Relaxed crystal structures

Zr5In3C (P63/mcm), relaxed in r2SCAN:
{"group": "P6_3/mcm", "cell": {"a": 8.584, "c": 5.776}, "sites": [["Zr", "4d", "1/3", "2/3", 0], ["Zr", "6g", 0.2148, 0, 0.25], ["In", "6g", 0.5993, 0, 0.25], ["C", "2b", 0, 0, 0]]}

Zr2Nb2C3N (R-3m), relaxed in r2SCAN:
{"group": "R-3m", "cell": {"a": 3.229, "c": 31.57}, "sites": [["Zr", "6c", 0, 0, 0.1229], ["Nb", "6c", 0, 0, 0.3735], ["C", "3a", 0, 0, 0], ["C", "6c", 0, 0, 0.2523], ["N", "3b", 0, 0, 0.5]]}
